Relaxed structures: amorphous Ni82W18

A learned potential made each cell by melting and quenching, and DFT then relaxed it at 0 K.

A cell of the glass, with its volume free (Ni82W18), relaxed in r2SCAN:
100
Lattice="10.4832 0 0 0 10.4832 0 0 0 10.4832" pbc="T T T"
Ni 4.095 5.656 0.02
W 9.468 8.622 0.013
Ni 4.949 9.726 0.017
Ni 3.106 0.774 0.134
Ni 1.262 9.629 0.255
Ni 8.595 4.557 0.382
W 1.791 7.005 0.505
Ni 7.869 0.187 0.585
Ni 5.287 1.932 0.816
Ni 6.737 8.495 0.93
W 0.412 3.895 0.955
Ni 2.901 2.959 1.16
Ni 9.552 6.471 1.225
Ni 4.573 7.598 1.394
Ni 1.186 1.44 1.624
Ni 9.229 2.149 1.556
Ni 3.164 9.43 1.59
Ni 4.996 4.183 1.707
Ni 9.997 10.267 1.746
Ni 7.155 3.35 1.789
Ni 2.782 5.18 1.868
W 6.99 6.059 1.956
Ni 0.46 8.147 2.215
W 5.675 10.386 2.218
Ni 8.463 8.383 2.327
Ni 3.554 1.136 2.559
Ni 0.709 5.823 2.738
Ni 9.153 4.4 2.764
Ni 2.712 7.512 2.834
Ni 8.044 0.15 3.003
Ni 5.667 2.199 3.195
Ni 1.111 3.51 3.243
Ni 4.755 6.022 3.158
Ni 6.006 8.18 3.243
Ni 1.651 9.878 3.385
Ni 3.643 3.406 3.468
Ni 10.226 1.176 3.636
Ni 6.539 4.475 3.81
W 8.065 2.38 3.932
W 9.105 6.688 3.878
Ni 9.937 9.315 4.039
Ni 4.02 9.647 3.971
Ni 2.565 5.513 4.142
Ni 1.969 1.563 4.279
Ni 6.411 0.365 4.632
W 1.217 7.602 4.73
Ni 7.822 8.683 4.732
Ni 3.9 7.384 4.934
Ni 6.512 6.61 4.972
W 4.187 1.448 5.131
Ni 8.58 4.441 5.072
Ni 0.366 5.181 5.067
Ni 4.618 4.826 5.262
W 10.459 2.742 5.435
Ni 2.36 3.618 5.446
Ni 6.154 2.772 5.516
Ni 8.925 0.483 5.693
W 5.611 8.841 5.773
W 0.922 10.374 5.829
Ni 9.861 8.407 6.205
Ni 8.56 6.431 6.26
Ni 2.766 5.788 6.429
Ni 6.652 4.816 6.513
Ni 3.499 10.017 6.562
Ni 2.23 1.715 6.83
Ni 8.21 2.668 6.778
Ni 1.934 8.33 6.914
Ni 6.133 0.832 6.956
Ni 4.096 3.157 7.045
Ni 7.687 9.336 6.979
Ni 9.823 4.485 7.132
Ni 0.549 6.455 7.116
Ni 4.161 7.558 7.355
Ni 10.454 1.621 7.565
Ni 6.644 7.137 7.558
W 1.6 4.048 7.768
W 4.754 5.246 8.051
Ni 5.317 9.428 8.128
Ni 9.892 9.759 8.098
Ni 6.209 3.005 8.212
Ni 9.067 7.443 8.286
W 8.255 0.932 8.43
W 3.987 1.073 8.417
Ni 1.724 10.433 8.41
W 7.933 4.817 8.518
Ni 2.537 6.391 8.68
Ni 0.813 8.021 8.973
Ni 9.802 3.219 9.217
Ni 7.443 9.08 9.244
Ni 6.139 0.848 9.432
Ni 3.127 8.696 9.416
Ni 1.645 2.238 9.481
Ni 4.109 3.284 9.544
Ni 10.457 5.68 9.471
W 5.405 7.41 9.639
Ni 10.142 0.866 10.046
Ni 2.14 4.561 10.031
Ni 7.627 2.546 10.123
Ni 7.736 6.68 10.081
Ni 6.2 4.661 10.182

A cell of the glass, with its volume free (Ni82W18), relaxed in r2SCAN:
100
Lattice="10.4904 0 0 0 10.4904 0 0 0 10.4904" pbc="T T T"
Ni 10.441 4.088 0.133
Ni 2.403 5.312 0.091
Ni 6.011 5.779 0.12
Ni 0.753 9.999 0.168
Ni 4.261 7.396 0.468
Ni 9.009 8.696 0.644
Ni 2.426 1.174 0.739
W 6.036 3.236 0.733
Ni 6.659 8.2 0.747
W 10.362 6.539 0.775
Ni 8.779 2.336 0.934
Ni 3.55 3.065 1.052
W 2.955 9.463 1.161
Ni 4.947 1.02 1.48
Ni 7.981 6.386 1.479
Ni 4.297 5.094 1.714
Ni 0.731 8.435 1.918
Ni 6.989 10.289 1.904
Ni 9.38 0.179 1.952
W 0.777 2.552 1.961
Ni 1.002 4.952 2.183
W 2.635 6.754 2.201
W 8.987 4.37 2.324
Ni 1.156 0.256 2.612
W 5.72 6.892 2.603
Ni 4.899 9.192 2.627
Ni 7.209 2.22 2.735
Ni 6.464 4.603 2.784
Ni 8.219 8.381 2.785
Ni 4.815 2.837 2.993
Ni 3.331 0.79 3.189
Ni 2.629 3.639 3.264
Ni 10.149 6.685 3.411
Ni 2.562 8.821 3.528
Ni 9.453 2.07 3.565
Ni 7.803 6.277 3.857
Ni 10.397 9.281 3.884
W 5.805 0.742 3.975
Ni 8.149 10.358 4.05
Ni 4.325 5.022 4.218
Ni 0.056 4.329 4.311
Ni 1.897 5.956 4.341
Ni 1.193 2.072 4.373
Ni 4.17 7.391 4.419
Ni 8.043 3.918 4.498
Ni 6.426 8.315 4.494
Ni 5.802 3.234 5.005
Ni 4.408 9.766 5.091
W 8.815 8.151 5.209
W 1.837 10.341 5.168
Ni 3.612 1.831 5.284
Ni 7.684 1.697 5.445
Ni 0.818 7.727 5.472
Ni 9.961 0.552 5.555
W 2.358 3.884 5.737
W 6.163 5.861 5.657
Ni 8.779 5.664 5.892
Ni 6.804 9.958 6.128
W 9.752 3.004 6.152
Ni 3.4 6.108 6.26
Ni 2.906 8.463 6.345
Ni 0.618 5.337 6.537
Ni 1.466 1.671 6.712
Ni 5.134 7.94 6.719
W 5.509 1.618 6.834
Ni 7.368 3.68 6.815
Ni 4.807 4.245 6.995
Ni 3.461 0.168 7.149
Ni 7.417 7.54 7.128
Ni 9.077 9.52 7.215
Ni 9.807 7.236 7.329
Ni 1.044 9.538 7.368
Ni 3.343 2.524 7.706
Ni 7.699 0.954 7.813
Ni 10.144 1.05 7.917
Ni 1.755 7.242 7.859
Ni 2.445 4.781 8.061
Ni 8.997 4.954 8.102
Ni 0.479 3.453 8.206
Ni 6.51 5.507 8.21
Ni 5.583 10.109 8.213
W 4.015 6.442 8.644
Ni 6.257 2.963 8.73
Ni 3.455 8.91 8.849
Ni 2.03 0.669 8.929
W 8.753 2.742 9.019
Ni 5.854 7.801 9.036
Ni 7.684 9.244 9.035
Ni 0.411 5.856 9.069
Ni 10.313 8.401 9.204
Ni 4.39 4.181 9.517
W 8.208 6.899 9.479
Ni 4.375 1.466 9.592
Ni 2.229 3.032 9.717
Ni 9.098 0.283 9.927
W 6.775 0.908 10.207
Ni 0.32 1.784 10.154
Ni 1.894 7.687 10.299
Ni 8.057 4.568 10.417
Ni 5.072 9.657 10.483

A cell of the glass, with its volume free (Ni82W18), relaxed in r2SCAN:
100
Lattice="10.497 0 0 0 10.497 0 0 0 10.497" pbc="T T T"
Ni 0.772 2.301 0.048
W 4.479 6.679 0
Ni 7.198 10.233 0.241
Ni 5.379 4.374 0.32
Ni 0.491 7.137 0.437
W 2.505 4.435 0.587
Ni 5.033 9.158 0.577
W 8.799 1.722 1.026
Ni 6.416 2.209 0.988
Ni 0.551 0.285 1.33
W 6.785 6.149 1.514
Ni 4.625 0.754 1.645
W 2.738 9.421 1.565
Ni 8.997 9.699 1.582
Ni 8.729 4.443 1.706
Ni 2.485 6.874 1.735
Ni 0.481 5.216 1.831
W 2.361 1.781 1.905
Ni 9.154 6.961 1.875
Ni 6.927 8.469 1.9
Ni 4.32 3.145 2.137
Ni 0.096 2.775 2.236
Ni 4.375 5.46 2.196
Ni 0.501 8.586 2.338
Ni 4.62 7.878 2.621
Ni 7.214 0.325 2.664
Ni 6.431 4.14 2.699
Ni 2.24 4.065 3.019
Ni 8.195 2.546 3.22
Ni 5.698 1.883 3.541
Ni 1.671 0.116 3.681
W 9.679 0.488 3.672
Ni 2.448 8.33 3.719
W 8.671 8.459 3.669
Ni 8.187 5.767 3.83
Ni 0.241 6.6 3.793
Ni 9.97 4.231 3.859
W 4.184 10.235 3.879
Ni 3.134 6.144 3.999
Ni 3.319 2.112 4.15
Ni 5.814 6.264 4.135
Ni 6.241 9.007 4.164
Ni 0.971 2.331 4.397
W 4.565 4.174 4.49
Ni 0.31 8.774 4.833
Ni 6.958 3.546 4.987
Ni 1.433 4.756 5.139
W 7.16 0.787 5.167
Ni 4.292 7.996 5.282
Ni 9.205 2.26 5.385
Ni 7.53 7.439 5.451
Ni 1.757 7.048 5.705
Ni 2.38 9.349 5.83
Ni 0.324 0.404 5.891
Ni 5.116 2.103 5.858
Ni 8.806 9.506 5.899
Ni 2.544 1.123 6.082
Ni 9.739 4.419 6.164
W 9.805 6.859 6.162
Ni 3.593 5.702 6.268
Ni 4.574 10.307 6.29
Ni 7.543 5.375 6.354
Ni 3.06 3.432 6.473
Ni 6.564 9.161 6.527
Ni 0.763 2.727 6.743
Ni 5.735 6.852 6.838
Ni 5.421 4.241 6.901
W 7.657 3.073 7.328
Ni 8.978 0.938 7.359
W 1.353 5.141 7.523
Ni 6.271 0.906 7.579
Ni 1.651 8.005 7.778
Ni 10.102 9.142 7.778
Ni 8.021 7.388 7.903
W 3.872 1.715 8.024
Ni 2.973 9.942 8.019
Ni 3.8 7.093 8.072
Ni 8.937 4.995 8.245
Ni 1.001 0.899 8.253
W 5.247 8.992 8.526
Ni 7.761 9.713 8.48
Ni 10.346 6.839 8.635
Ni 9.811 2.804 8.66
Ni 1.983 3.132 8.798
Ni 3.874 4.68 8.77
W 6.451 5.557 8.827
Ni 5.804 2.965 8.96
Ni 7.684 1.572 9.346
Ni 2.113 6.295 9.574
Ni 9.68 0.382 9.701
Ni 5.241 0.664 9.788
Ni 3.063 8.522 9.845
Ni 0.954 9.321 9.807
Ni 0.192 4.687 9.944
Ni 6.802 7.822 10.016
Ni 7.82 3.808 10.085
W 9.163 8.477 10.079
Ni 2.62 0.575 10.151
Ni 8.589 6.11 10.247
Ni 3.834 2.565 10.365

A cell of the glass, with its volume free (Ni82W18), relaxed in r2SCAN:
100
Lattice="10.4678 0 0 0 10.4678 0 0 0 10.4678" pbc="T T T"
W 8.158 2.3 0.01
W 7.608 6.734 0.041
Ni 4.846 6.905 0.416
W 1.693 1.003 0.465
Ni 5.479 4.723 0.475
Ni 9.793 0.541 0.742
W 0.176 8.286 0.68
Ni 10.264 3.21 0.981
W 1.055 5.323 1.175
Ni 4.112 9.039 1.245
Ni 7.831 4.363 1.251
Ni 2.511 7.228 1.303
Ni 6.434 8.583 1.271
Ni 2.089 3.207 1.641
Ni 4.429 2.767 1.711
Ni 3.578 5.112 1.957
Ni 1.92 9.448 2.008
W 5.415 0.415 2.103
Ni 6.729 2.457 2.182
Ni 9.404 5.737 2.168
Ni 8.675 8.085 2.208
W 7.973 10.434 2.274
Ni 6.985 6.426 2.367
Ni 3.052 1.012 2.512
Ni 9.017 2.178 2.668
Ni 4.713 7.139 2.731
Ni 0.768 1.552 2.774
Ni 5.738 4.578 2.753
Ni 0.464 7.429 2.936
Ni 10.297 9.773 2.961
Ni 0.228 3.838 3.367
Ni 1.825 5.568 3.462
Ni 6.496 8.601 3.598
Ni 3.176 3.294 3.744
Ni 4.109 9.54 3.689
W 8.123 4.14 3.769
Ni 2.614 7.732 3.887
Ni 4.699 1.43 4.215
Ni 8.541 6.798 4.176
Ni 7.23 1.268 4.261
Ni 1.868 10.326 4.289
W 4.029 5.401 4.414
Ni 5.778 3.448 4.727
W 9.867 0.999 4.844
Ni 6.411 5.743 4.813
W 8.59 9.228 4.75
Ni 0.098 5.943 4.939
Ni 1.7 2.078 5.076
Ni 4.788 7.631 5.052
Ni 0.593 8.472 5.19
Ni 1.857 4.435 5.538
W 5.78 9.976 5.509
Ni 10.201 3.501 5.664
Ni 8.004 2.781 5.949
Ni 8.575 5.191 5.961
Ni 7.06 7.606 5.958
W 2.966 8.953 6.018
Ni 2.261 6.671 6.125
Ni 3.569 0.833 6.247
Ni 5.797 1.817 6.349
W 3.802 3.345 6.413
Ni 7.804 0.417 6.536
Ni 9.365 7.419 6.492
Ni 1.27 0.197 6.627
Ni 4.582 5.904 6.765
W 6.553 4.45 7.014
Ni 9.711 9.624 7.038
Ni 9.805 1.624 7.182
Ni 5.233 8.263 7.259
Ni 1.424 2.906 7.365
W 0.267 5.577 7.462
Ni 1.324 8.333 7.744
Ni 2.622 4.991 7.869
Ni 5.964 0.054 8.031
Ni 9.179 3.764 8.032
Ni 8.159 6.098 8.079
W 7.584 8.656 8.123
Ni 7.072 2.254 8.246
Ni 3.647 9.794 8.192
Ni 4.416 1.857 8.271
Ni 2.176 1.061 8.62
Ni 4.806 4.182 8.644
W 3.502 7.259 8.674
Ni 8.552 0.434 8.828
Ni 5.904 6.429 8.756
Ni 9.715 7.662 8.93
Ni 0.276 9.996 9.234
Ni 10.424 2.001 9.378
Ni 7.2 4.371 9.405
Ni 1.097 4.064 9.489
Ni 1.291 6.605 9.553
Ni 5.437 8.774 9.583
Ni 3.147 2.847 9.998
Ni 9.541 5.301 10.051
Ni 2.332 9.04 10.06
Ni 5.701 2.463 10.237
Ni 3.199 5.275 10.162
Ni 6.671 0.288 10.449
Ni 4.098 0.576 10.387
Ni 8.434 9.098 10.448
